Relaxed structures from a DFT study of C at the asymmetric 52.2° grain boundary (3 -4 0)/(2 -11 10) (Σ75) in CsCl-type NiAl

They can include metastable forms and reference structures, such as a clean host or a free molecule. Learned potentials proposed many of the starting structures, and made any amorphous part.

A form of the boundary (Al155C12Ni155), relaxed in r2SCAN:
322
Lattice="8.5913 0 0.005 -2.8638 14.3188 -0.0007 1.889 -5.5746 30.8786" pbc="T T T"
Al 0 0 0
Al 2.841 0.002 0.016
Ni -1.43 12.312 0.257
Ni 1.424 12.338 0.256
Ni 4.322 12.314 0.257
Al 0.008 10.301 0.511
Al 2.86 10.312 0.509
Al 5.748 10.3 0.506
Ni -1.43 8.283 0.823
Ni 1.427 8.276 0.838
Ni 4.302 8.313 0.831
Al -0.005 6.293 1.174
Al 2.872 6.294 1.161
Al 5.701 6.302 1.175
Ni 1.436 4.29 1.458
Ni 4.293 4.259 1.484
Ni 7.125 4.297 1.462
Al -0.005 2.288 1.753
Al 2.852 2.266 1.755
Al 5.732 2.268 1.752
Ni 4.304 0.279 2.034
Ni 1.404 0.305 2.108
Ni 7.198 0.292 2.084
Al 2.886 12.62 2.231
Al -0.011 12.616 2.288
Al 5.77 12.598 2.282
Ni 4.333 10.585 2.45
Ni -1.416 10.544 2.483
Ni 1.41 10.588 2.458
Al -0.003 8.56 2.832
Al 2.857 8.592 2.81
Al 5.726 8.575 2.864
Ni 1.463 6.57 3.177
Ni 4.248 6.625 3.22
Ni 7.114 6.562 3.169
Al -0.058 4.57 3.418
Al 2.888 4.566 3.44
Al 5.671 4.599 3.475
Ni 4.301 2.528 3.747
Ni 7.163 2.586 3.739
Ni 1.396 2.574 3.769
Al 2.881 0.557 4.107
Al 5.783 0.566 4.106
Al 8.576 0.593 4.243
Ni 4.355 12.831 4.25
Al 2.881 10.91 4.322
Ni 1.496 12.91 4.27
Al 0.033 10.876 4.449
Ni -1.428 12.913 4.4
Al 5.768 10.814 4.475
Ni 1.442 8.883 4.84
Ni -1.358 8.825 4.851
Ni 4.215 8.829 4.903
Al 0.004 6.798 5.093
Al 5.673 6.916 5.179
Ni 1.404 4.834 5.256
Al 2.786 6.868 5.268
Ni 7.036 4.874 5.426
Ni 4.184 4.952 5.581
Al 2.873 2.805 5.691
Al 5.67 2.903 5.663
Al 0.015 2.964 5.88
C 2.804 9.579 5.994
Al 2.954 13.042 6.243
Ni 1.454 0.818 6.312
Ni 4.614 0.828 6.314
Ni 4.216 10.853 6.328
Ni -1.315 11.086 6.345
Al 0.169 13.129 6.292
Ni 1.559 10.993 6.367
Al 5.724 12.985 6.403
Ni 7.332 0.861 6.654
Al -1.163 7.827 7.181
Al 2.297 4.733 7.375
Ni -0.181 5.457 7.393
C 5.884 1.836 7.478
C 2.287 2.15 7.513
Ni 6.888 3.472 7.538
Al 5.782 5.575 7.566
Ni 3.595 6.84 7.64
C -1.686 9.642 7.633
Al 4.992 8.888 7.665
Ni 2.546 9.275 7.843
C 0.503 7.127 8.129
C 1.814 7.532 8.167
Al 0.124 10.339 8.175
Ni 5.904 11.137 8.308
Ni 3.158 0.631 8.388
Al 3.581 11.599 8.443
Ni 1.293 12.46 8.4
Al 1.75 -1.382 8.583
Al 5.592 0.017 8.649
Ni 7.947 -0.765 8.713
Al 0.789 1.227 8.688
Al 4.823 2.645 9.039
Ni 7.137 1.748 9.134
Ni 2.466 3.124 9.157
Al -0.015 3.838 9.233
Ni 1.498 5.849 9.42
Al 3.915 5.184 9.499
Al -0.943 6.395 9.601
Ni 5.389 7.207 9.561
Ni 0.66 8.455 9.764
Al 3.065 7.863 9.862
Al 6.76 9.282 9.868
Ni 4.351 9.877 10.051
Al 1.894 10.587 10.208
Ni -0.49 11.337 10.345
Ni 6.068 -1.65 10.531
Al 5.648 11.968 10.493
Al 3.742 -0.953 10.569
Ni 1.344 -0.336 10.72
Al 7.581 0.26 10.896
Ni 5.249 1.01 10.934
Al 2.844 1.574 10.944
Ni 0.461 2.238 10.992
Al 6.695 2.976 11.168
Ni 4.279 3.554 11.268
Al 1.921 4.25 11.316
Ni -0.412 4.931 11.467
Al 5.774 5.577 11.485
Ni 3.402 6.235 11.63
Al 1.012 6.923 11.697
Ni 7.202 7.601 11.657
Al 4.843 8.264 11.863
Ni 2.43 8.933 11.961
Al 0.032 9.606 12.023
Ni 6.232 10.277 12.147
Al 3.809 10.963 12.279
Ni 1.413 11.669 12.376
Al 1.881 -1.989 12.515
Ni 8.074 -1.337 12.656
Al 5.69 -0.654 12.734
Ni 3.316 0.014 12.78
Al 0.93 0.669 12.914
Ni 7.147 1.343 13.041
Al 4.765 1.995 13.115
Ni 2.388 2.644 13.143
Al 0.014 3.307 13.254
Ni 6.221 3.994 13.338
Al 3.833 4.637 13.443
Ni 1.442 5.305 13.502
Al 7.657 6.006 13.597
Ni 5.28 6.646 13.689
Al 2.891 7.321 13.782
Ni 0.507 8.01 13.853
Al 6.71 8.654 13.944
Ni 4.316 9.328 14.059
Al 1.922 10.012 14.161
Ni -0.47 10.67 14.259
Al 5.728 11.333 14.391
Ni 6.196 -2.299 14.493
Al 3.8 -1.63 14.601
Ni 1.411 -0.959 14.718
Al 7.615 -0.295 14.834
Ni 5.219 0.374 14.921
Al 2.846 1.044 14.997
Ni 0.46 1.707 15.099
Al 6.673 2.377 15.202
Ni 4.312 3.048 15.294
Al 1.906 3.697 15.347
Ni -0.478 4.373 15.439
Al 5.71 5.047 15.536
Ni 3.304 5.696 15.589
Al 0.944 6.367 15.681
Ni 7.156 7.037 15.784
Al 4.771 7.7 15.886
Ni 2.398 8.371 15.962
Al 0.002 9.039 16.049
Ni 6.205 9.703 16.165
Al 3.816 10.374 16.282
Ni 1.421 11.043 16.39
Al 1.888 -2.589 16.492
Ni 8.087 -1.926 16.624
Al 5.695 -1.268 16.722
Ni 3.301 -0.583 16.824
Al 0.907 0.09 16.939
Ni 7.109 0.734 17.03
Al 4.725 1.423 17.1
Ni 2.337 2.098 17.194
Al -0.04 2.738 17.286
Ni 6.174 3.439 17.381
Al 3.784 4.107 17.44
Ni 1.396 4.751 17.545
Al 7.603 5.437 17.629
Ni 5.228 6.1 17.74
Al 2.851 6.749 17.768
Ni 0.469 7.401 17.842
Al 6.686 8.075 17.969
Ni 4.301 8.73 18.102
Al 1.927 9.399 18.149
Ni -0.458 10.082 18.227
Al 5.736 10.733 18.368
Ni 6.203 -2.925 18.507
Al 3.807 -2.219 18.604
Ni 1.384 -1.533 18.736
Al 7.585 -0.862 18.86
Ni 5.186 -0.189 18.922
Al 2.773 0.481 19.02
Ni 0.415 1.143 19.226
Al 6.605 1.821 19.186
Ni 4.215 2.509 19.253
Al 1.843 3.167 19.398
Ni 8.029 3.813 19.416
Al 5.696 4.494 19.567
Ni 3.338 5.19 19.615
Al 0.922 5.768 19.715
Ni 7.156 6.506 19.891
Al 4.772 7.17 19.939
Ni 2.367 7.735 19.949
Al 0.036 8.484 19.987
Ni 6.273 9.08 20.163
Al 3.874 9.697 20.314
Al 1.969 -3.224 20.39
Ni 1.549 10.394 20.352
Ni 8.107 -2.592 20.538
Al 5.723 -1.843 20.675
Ni 3.265 -1.133 20.832
Al 0.856 -0.538 21.014
Al 4.551 0.881 21.021
Ni 6.956 0.289 21.119
Ni 2.227 1.537 21.322
Al 8.559 2.349 21.281
Al 3.702 3.56 21.384
Ni 6.118 2.895 21.463
Al 7.632 4.906 21.65
Ni 5.15 5.62 21.726
Ni 0.479 6.996 21.749
Al 2.794 6.099 21.844
Al 6.828 7.518 22.195
Al 2.024 8.727 22.234
Ni -0.33 9.509 22.17
Al 5.867 10.126 22.299
Al 4.036 -2.854 22.44
Ni 6.324 -3.716 22.483
Ni 4.459 8.113 22.494
Ni 1.713 -2.393 22.575
Al 7.493 -1.595 22.708
C 5.802 1.212 22.716
C 7.113 1.618 22.754
Ni 5.07 -0.531 23.04
C 9.302 -0.898 23.25
Al 2.624 -0.144 23.218
Ni 4.022 1.904 23.242
Al 1.835 3.169 23.317
Ni 0.728 5.272 23.345
C 5.33 6.594 23.37
C 1.733 6.908 23.405
Ni 7.798 3.287 23.49
Al 5.319 4.011 23.508
Al 8.779 0.917 23.702
Ni 0.284 7.883 24.229
Al 1.892 -4.241 24.48
Ni 8.932 -2.342 24.538
Ni 6.057 -2.249 24.516
Al 7.448 -4.385 24.591
Al 4.663 -4.298 24.64
Ni 3.4 -2.109 24.555
Ni 3.002 7.916 24.568
Ni 6.163 7.926 24.571
C 4.813 -0.835 24.889
Al 7.602 5.78 25.003
Al 1.947 5.841 25.22
Al 4.744 5.939 25.192
Ni 3.433 3.793 25.302
Ni 0.58 3.87 25.457
Al 4.83 1.877 25.615
Ni 6.213 3.911 25.627
Al 1.944 1.828 25.704
Al 7.613 1.946 25.79
Ni 3.401 -0.085 25.98
Ni 6.175 -0.139 26.043
Ni 8.974 -0.08 26.032
Al 1.848 -2.07 26.408
Al 7.584 -2.132 26.434
Ni 9.045 -4.168 26.483
Ni 6.12 -4.166 26.613
Ni 3.261 -4.087 26.633
Al 4.735 -2.165 26.561
Al -0.96 8.151 26.64
Al 1.834 8.178 26.777
Al 4.735 8.187 26.776
Ni 0.454 6.158 27.144
Ni 3.316 6.216 27.135
Ni 6.221 6.17 27.113
Al 1.945 4.146 27.408
Al 4.728 4.178 27.442
Al 7.674 4.174 27.465
Ni 3.369 2.119 27.663
Ni 0.503 2.182 27.714
Ni 6.153 2.174 27.706
Al 1.891 0.169 28.019
Al 4.76 0.152 28.073
Al 7.62 0.184 28.051
Ni 3.283 -1.84 28.433
Ni 6.206 -1.844 28.425
Ni 9.033 -1.8 28.4
Al 1.847 -3.854 28.601
Al 7.627 -3.872 28.595
Al 4.731 -3.876 28.652
Ni 6.213 8.439 28.775
Ni 0.419 8.452 28.799
Ni 3.313 8.465 28.849
Al 1.885 6.476 29.131
Al 4.765 6.479 29.128
Al 7.622 6.457 29.13
Ni 0.491 4.447 29.42
Ni 3.323 4.485 29.399
Ni 6.18 4.454 29.425
Al 1.916 2.442 29.708
Al 4.744 2.45 29.722
Al 7.621 2.451 29.709
Ni 6.189 0.468 30.045
Ni 3.314 0.431 30.052
Ni 9.046 0.461 30.06
Al 1.869 -1.555 30.377
Al 4.757 -1.568 30.374
Al 7.609 -1.557 30.372
Ni 3.295 -3.57 30.626
Ni 6.192 -3.594 30.627
Ni 9.046 -3.568 30.626
Al 4.776 8.743 30.866
